Relaxed structures from a DFT study of OSiO adsorbed on Si-terminated tetragonal MoSi2(112)

They can include metastable forms and reference structures, such as a clean host or a free molecule. Learned potentials proposed many of the starting structures, and made any amorphous part.

A slab (Mo24O2Si61), relaxed in rev-vdW-DF2 with the first 48 atoms held:
87
Lattice="12.8556 0 0 -3.222 9.6417 0 0 0 25" pbc="T T F"
Si 3.178 3.18 6
Si 9.606 3.18 6
Si -0.039 6.394 6
Si 6.389 6.394 6
Si 3.172 9.608 6
Si 9.6 9.608 6
Si 5.609 2.397 6.673
Si 12.036 2.397 6.673
Si 2.392 5.611 6.673
Si 8.82 5.611 6.673
Si -0.825 8.825 6.673
Si 5.603 8.825 6.673
Mo 1.581 1.583 7.321
Mo 8.009 1.583 7.321
Mo 4.793 4.797 7.321
Mo 11.22 4.797 7.321
Mo 1.576 8.011 7.321
Mo 8.004 8.011 7.321
Si 3.982 0.769 7.968
Si 10.41 0.769 7.968
Si 0.765 3.983 7.968
Si 7.193 3.983 7.968
Si 3.977 7.197 7.968
Si 10.404 7.197 7.968
Si 3.196 3.199 8.641
Si 9.624 3.199 8.641
Si -0.02 6.413 8.641
Si 6.407 6.413 8.641
Si 3.191 9.627 8.641
Si 9.619 9.627 8.641
Mo 5.597 2.385 9.289
Mo 12.024 2.385 9.289
Mo 2.38 5.599 9.289
Mo 8.808 5.599 9.289
Mo -0.836 8.813 9.289
Mo 5.591 8.813 9.289
Si 1.57 1.571 9.937
Si 7.997 1.571 9.937
Si 4.781 4.785 9.937
Si 11.209 4.785 9.937
Si 1.564 7.999 9.937
Si 7.992 7.999 9.937
Si 4 0.787 10.609
Si 10.428 0.787 10.609
Si 0.784 4.001 10.609
Si 7.212 4.001 10.609
Si 3.995 7.215 10.609
Si 10.423 7.215 10.609
Mo -0.029 6.404 11.248
Mo 3.179 3.184 11.255
Mo 9.614 3.186 11.258
Mo 6.404 6.403 11.27
Mo 3.18 9.62 11.289
Mo 9.617 9.62 11.284
Si 5.547 2.449 11.831
Si 8.823 5.604 11.844
Si 12.047 2.396 11.85
Si 2.412 5.605 11.851
Si -0.801 8.812 11.858
Si 5.574 8.82 11.872
Si 8.098 1.576 12.575
Si 1.575 1.596 12.738
Si 11.223 4.797 12.73
Si 1.582 8.014 12.73
Si 8.009 7.996 12.683
Si 4.783 4.764 12.816
Mo 3.989 0.82 13.22
Mo 10.441 0.812 13.18
Mo 0.794 4.012 13.152
Mo 7.261 4.025 13.166
Mo 4.028 7.22 13.17
Mo 10.439 7.213 13.166
Si -0.031 6.431 13.84
Si 12.733 0.005 13.869
Si 3.197 3.204 13.875
Si 9.606 3.195 13.851
Si 6.412 6.364 13.866
Si 6.164 2.006 14.129
Si 11.981 2.59 14.341
Si 2.38 5.691 14.337
Si 8.892 5.655 14.324
Si 3.201 9.301 14.338
Si 5.822 8.716 14.352
Si -1.132 9.032 14.405
Si 0.948 9.616 15.446
O 2.402 9.046 15.915
O -0.465 8.985 16.02

A slab (Mo24O2Si61), relaxed in rev-vdW-DF2 with the first 48 atoms held:
87
Lattice="12.8556 0 0 -3.222 9.6417 0 0 0 25" pbc="T T F"
Si 3.178 3.18 6
Si 9.606 3.18 6
Si -0.039 6.394 6
Si 6.389 6.394 6
Si 3.172 9.608 6
Si 9.6 9.608 6
Si 5.609 2.397 6.673
Si 12.036 2.397 6.673
Si 2.392 5.611 6.673
Si 8.82 5.611 6.673
Si -0.825 8.825 6.673
Si 5.603 8.825 6.673
Mo 1.581 1.583 7.321
Mo 8.009 1.583 7.321
Mo 4.793 4.797 7.321
Mo 11.22 4.797 7.321
Mo 1.576 8.011 7.321
Mo 8.004 8.011 7.321
Si 3.982 0.769 7.968
Si 10.41 0.769 7.968
Si 0.765 3.983 7.968
Si 7.193 3.983 7.968
Si 3.977 7.197 7.968
Si 10.404 7.197 7.968
Si 3.196 3.199 8.641
Si 9.624 3.199 8.641
Si -0.02 6.413 8.641
Si 6.407 6.413 8.641
Si 3.191 9.627 8.641
Si 9.619 9.627 8.641
Mo 5.597 2.385 9.289
Mo 12.024 2.385 9.289
Mo 2.38 5.599 9.289
Mo 8.808 5.599 9.289
Mo -0.836 8.813 9.289
Mo 5.591 8.813 9.289
Si 1.57 1.571 9.937
Si 7.997 1.571 9.937
Si 4.781 4.785 9.937
Si 11.209 4.785 9.937
Si 1.564 7.999 9.937
Si 7.992 7.999 9.937
Si 4 0.787 10.609
Si 10.428 0.787 10.609
Si 0.784 4.001 10.609
Si 7.212 4.001 10.609
Si 3.995 7.215 10.609
Si 10.423 7.215 10.609
Mo 3.192 3.19 11.278
Mo 9.608 3.186 11.262
Mo -0.034 6.408 11.271
Mo 6.401 6.404 11.27
Mo 3.176 9.618 11.266
Mo 9.61 9.62 11.264
Si 5.61 2.387 11.849
Si 12.035 2.409 11.851
Si 2.396 5.609 11.85
Si 8.847 5.614 11.895
Si -0.823 8.826 11.854
Si 5.609 8.819 11.852
Si 1.562 1.589 12.742
Si 7.984 1.577 12.711
Si 4.773 4.803 12.716
Si 1.555 8.023 12.726
Si 8.017 8.042 12.663
Si 11.195 4.808 12.773
Mo 7.24 4.014 13.136
Mo 4.019 0.811 13.198
Mo 10.45 0.796 13.165
Mo 0.804 4.03 13.178
Mo -2.42 7.247 13.209
Mo 4.018 7.242 13.174
Si 9.619 3.199 13.837
Si 6.352 6.454 13.824
Si 6.35 0.026 13.864
Si 3.14 3.242 13.87
Si -0.086 6.427 13.877
Si 9.574 9.637 13.867
Si -0.827 2.517 14.34
Si 2.274 5.875 14.326
Si -0.884 9.01 14.32
Si 5.461 9.103 14.332
Si 5.441 2.676 14.438
Si 8.614 6.005 14.552
Si 7.226 4.061 15.47
O 6.024 3.106 16.078
O 8.167 5.218 16.143

A slab (Mo24O2Si61), relaxed in rev-vdW-DF2 with the first 48 atoms held:
87
Lattice="12.8556 0 0 -3.222 9.6417 0 0 0 25" pbc="T T F"
Si 3.178 3.18 6
Si 9.606 3.18 6
Si -0.039 6.394 6
Si 6.389 6.394 6
Si 3.172 9.608 6
Si 9.6 9.608 6
Si 5.609 2.397 6.673
Si 12.036 2.397 6.673
Si 2.392 5.611 6.673
Si 8.82 5.611 6.673
Si -0.825 8.825 6.673
Si 5.603 8.825 6.673
Mo 1.581 1.583 7.321
Mo 8.009 1.583 7.321
Mo 4.793 4.797 7.321
Mo 11.22 4.797 7.321
Mo 1.576 8.011 7.321
Mo 8.004 8.011 7.321
Si 3.982 0.769 7.968
Si 10.41 0.769 7.968
Si 0.765 3.983 7.968
Si 7.193 3.983 7.968
Si 3.977 7.197 7.968
Si 10.404 7.197 7.968
Si 3.196 3.199 8.641
Si 9.624 3.199 8.641
Si -0.02 6.413 8.641
Si 6.407 6.413 8.641
Si 3.191 9.627 8.641
Si 9.619 9.627 8.641
Mo 5.597 2.385 9.289
Mo 12.024 2.385 9.289
Mo 2.38 5.599 9.289
Mo 8.808 5.599 9.289
Mo -0.836 8.813 9.289
Mo 5.591 8.813 9.289
Si 1.57 1.571 9.937
Si 7.997 1.571 9.937
Si 4.781 4.785 9.937
Si 11.209 4.785 9.937
Si 1.564 7.999 9.937
Si 7.992 7.999 9.937
Si 4 0.787 10.609
Si 10.428 0.787 10.609
Si 0.784 4.001 10.609
Si 7.212 4.001 10.609
Si 3.995 7.215 10.609
Si 10.423 7.215 10.609
Mo 3.185 3.202 11.293
Mo 9.624 3.189 11.287
Mo -0.032 6.403 11.265
Mo 6.39 6.402 11.259
Mo 3.203 9.624 11.294
Mo 9.608 9.613 11.268
Si 8.784 5.627 11.839
Si 5.625 2.368 11.896
Si 12.018 2.395 11.861
Si 2.394 5.614 11.854
Si -0.819 8.817 11.854
Si 5.606 8.822 11.855
Si 8.072 1.587 12.564
Si -1.594 4.8 12.626
Si 1.563 1.555 12.679
Si 4.773 4.839 12.659
Si 1.56 8.019 12.721
Si 8.012 7.971 12.752
Mo 10.47 0.788 13.149
Mo 7.218 3.988 13.144
Mo 4.008 0.795 13.157
Mo 0.782 4.031 13.181
Mo -2.408 7.235 13.179
Mo 4.024 7.247 13.179
Si 3.004 3.164 13.879
Si 6.449 6.303 13.881
Si -0.071 6.428 13.864
Si 3.166 9.621 13.906
Si 9.612 9.614 13.87
Si 9.211 5.307 14.22
Si -0.737 2.395 14.337
Si 9.583 2.951 14.296
Si 2.283 5.875 14.331
Si 5.907 8.64 14.311
Si -0.816 8.959 14.344
Si 5.207 2.941 14.406
Si 7.332 2.043 15.009
O 8.792 2.324 15.726
O 5.954 2.491 15.873

A slab (Mo24O2Si61), relaxed in rev-vdW-DF2 with the first 48 atoms held:
87
Lattice="12.8556 0 0 -3.222 9.6417 0 0 0 25" pbc="T T F"
Si 3.178 3.18 6
Si 9.606 3.18 6
Si -0.039 6.394 6
Si 6.389 6.394 6
Si 3.172 9.608 6
Si 9.6 9.608 6
Si 5.609 2.397 6.673
Si 12.036 2.397 6.673
Si 2.392 5.611 6.673
Si 8.82 5.611 6.673
Si -0.825 8.825 6.673
Si 5.603 8.825 6.673
Mo 1.581 1.583 7.321
Mo 8.009 1.583 7.321
Mo 4.793 4.797 7.321
Mo 11.22 4.797 7.321
Mo 1.576 8.011 7.321
Mo 8.004 8.011 7.321
Si 3.982 0.769 7.968
Si 10.41 0.769 7.968
Si 0.765 3.983 7.968
Si 7.193 3.983 7.968
Si 3.977 7.197 7.968
Si 10.404 7.197 7.968
Si 3.196 3.199 8.641
Si 9.624 3.199 8.641
Si -0.02 6.413 8.641
Si 6.407 6.413 8.641
Si 3.191 9.627 8.641
Si 9.619 9.627 8.641
Mo 5.597 2.385 9.289
Mo 12.024 2.385 9.289
Mo 2.38 5.599 9.289
Mo 8.808 5.599 9.289
Mo -0.836 8.813 9.289
Mo 5.591 8.813 9.289
Si 1.57 1.571 9.937
Si 7.997 1.571 9.937
Si 4.781 4.785 9.937
Si 11.209 4.785 9.937
Si 1.564 7.999 9.937
Si 7.992 7.999 9.937
Si 4 0.787 10.609
Si 10.428 0.787 10.609
Si 0.784 4.001 10.609
Si 7.212 4.001 10.609
Si 3.995 7.215 10.609
Si 10.423 7.215 10.609
Mo 9.607 9.616 11.221
Mo 3.191 3.194 11.252
Mo 9.622 3.19 11.269
Mo -0.033 6.41 11.265
Mo 6.403 6.405 11.26
Mo 3.187 9.618 11.256
Si 5.616 2.406 11.842
Si 2.407 5.615 11.839
Si 8.826 5.616 11.844
Si 5.593 8.848 11.846
Si 12.03 2.411 11.857
Si -0.804 8.812 11.854
Si 1.582 1.577 12.71
Si 7.986 7.966 12.69
Si 8.008 1.576 12.753
Si 4.787 4.796 12.754
Si 11.254 4.773 12.757
Si 1.555 8.022 12.784
Mo 4.002 0.811 13.152
Mo 10.462 0.806 13.18
Mo 0.813 4.003 13.157
Mo 7.237 4.02 13.166
Mo -2.412 7.25 13.183
Mo 4.017 7.239 13.168
Si 9.541 9.539 13.726
Si 9.666 3.125 13.881
Si 3.192 3.203 13.855
Si 6.419 6.343 13.87
Si -0.068 6.428 13.885
Si 3.185 9.601 13.856
Si 5.672 2.406 14.301
Si 9.089 5.479 14.298
Si 2.339 5.738 14.29
Si 5.844 8.712 14.304
Si -0.349 2.191 14.513
Si -0.995 9.234 14.503
O 0.015 1.881 16.128
O -1.304 9.601 16.118
Si 1.037 0.985 17.115

A slab (Mo24O2Si61), relaxed in rev-vdW-DF2 with the first 48 atoms held:
87
Lattice="12.8556 0 0 -3.222 9.6417 0 0 0 25" pbc="T T F"
Si 3.178 3.18 6
Si 9.606 3.18 6
Si -0.039 6.394 6
Si 6.389 6.394 6
Si 3.172 9.608 6
Si 9.6 9.608 6
Si 5.609 2.397 6.673
Si 12.036 2.397 6.673
Si 2.392 5.611 6.673
Si 8.82 5.611 6.673
Si -0.825 8.825 6.673
Si 5.603 8.825 6.673
Mo 1.581 1.583 7.321
Mo 8.009 1.583 7.321
Mo 4.793 4.797 7.321
Mo 11.22 4.797 7.321
Mo 1.576 8.011 7.321
Mo 8.004 8.011 7.321
Si 3.982 0.769 7.968
Si 10.41 0.769 7.968
Si 0.765 3.983 7.968
Si 7.193 3.983 7.968
Si 3.977 7.197 7.968
Si 10.404 7.197 7.968
Si 3.196 3.199 8.641
Si 9.624 3.199 8.641
Si -0.02 6.413 8.641
Si 6.407 6.413 8.641
Si 3.191 9.627 8.641
Si 9.619 9.627 8.641
Mo 5.597 2.385 9.289
Mo 12.024 2.385 9.289
Mo 2.38 5.599 9.289
Mo 8.808 5.599 9.289
Mo -0.836 8.813 9.289
Mo 5.591 8.813 9.289
Si 1.57 1.571 9.937
Si 7.997 1.571 9.937
Si 4.781 4.785 9.937
Si 11.209 4.785 9.937
Si 1.564 7.999 9.937
Si 7.992 7.999 9.937
Si 4 0.787 10.609
Si 10.428 0.787 10.609
Si 0.784 4.001 10.609
Si 7.212 4.001 10.609
Si 3.995 7.215 10.609
Si 10.423 7.215 10.609
Mo 3.185 3.19 11.274
Mo 9.622 3.191 11.27
Mo -0.033 6.408 11.268
Mo 6.396 6.394 11.271
Mo 3.176 9.619 11.264
Mo 9.617 9.618 11.272
Si 12.027 2.402 11.849
Si 5.614 2.379 11.853
Si 2.394 5.612 11.854
Si 8.807 5.657 11.908
Si -0.823 8.83 11.851
Si 5.636 8.811 11.851
Si 11.246 4.804 12.643
Si 1.58 1.571 12.713
Si 7.977 1.582 12.725
Si 4.775 4.814 12.695
Si 1.564 8.019 12.723
Si 7.983 7.97 12.848
Mo 7.235 4.014 13.104
Mo 4.023 0.819 13.214
Mo 10.457 0.811 13.174
Mo 0.794 4.035 13.18
Mo -2.399 7.232 13.208
Mo 3.997 7.239 13.157
Si 9.628 3.138 13.832
Si 6.35 0.009 13.87
Si 3.129 3.242 13.851
Si -0.063 6.406 13.872
Si 6.345 6.471 13.886
Si 9.61 9.574 13.87
Si -0.592 2.294 14.327
Si 2.296 5.859 14.342
Si -0.765 8.89 14.323
Si 5.462 9.1 14.323
Si 5.426 2.786 14.449
Si 9.252 5.391 14.546
Si 7.079 4.374 15.416
O 5.896 3.411 16.059
O 8.371 5.123 16.097
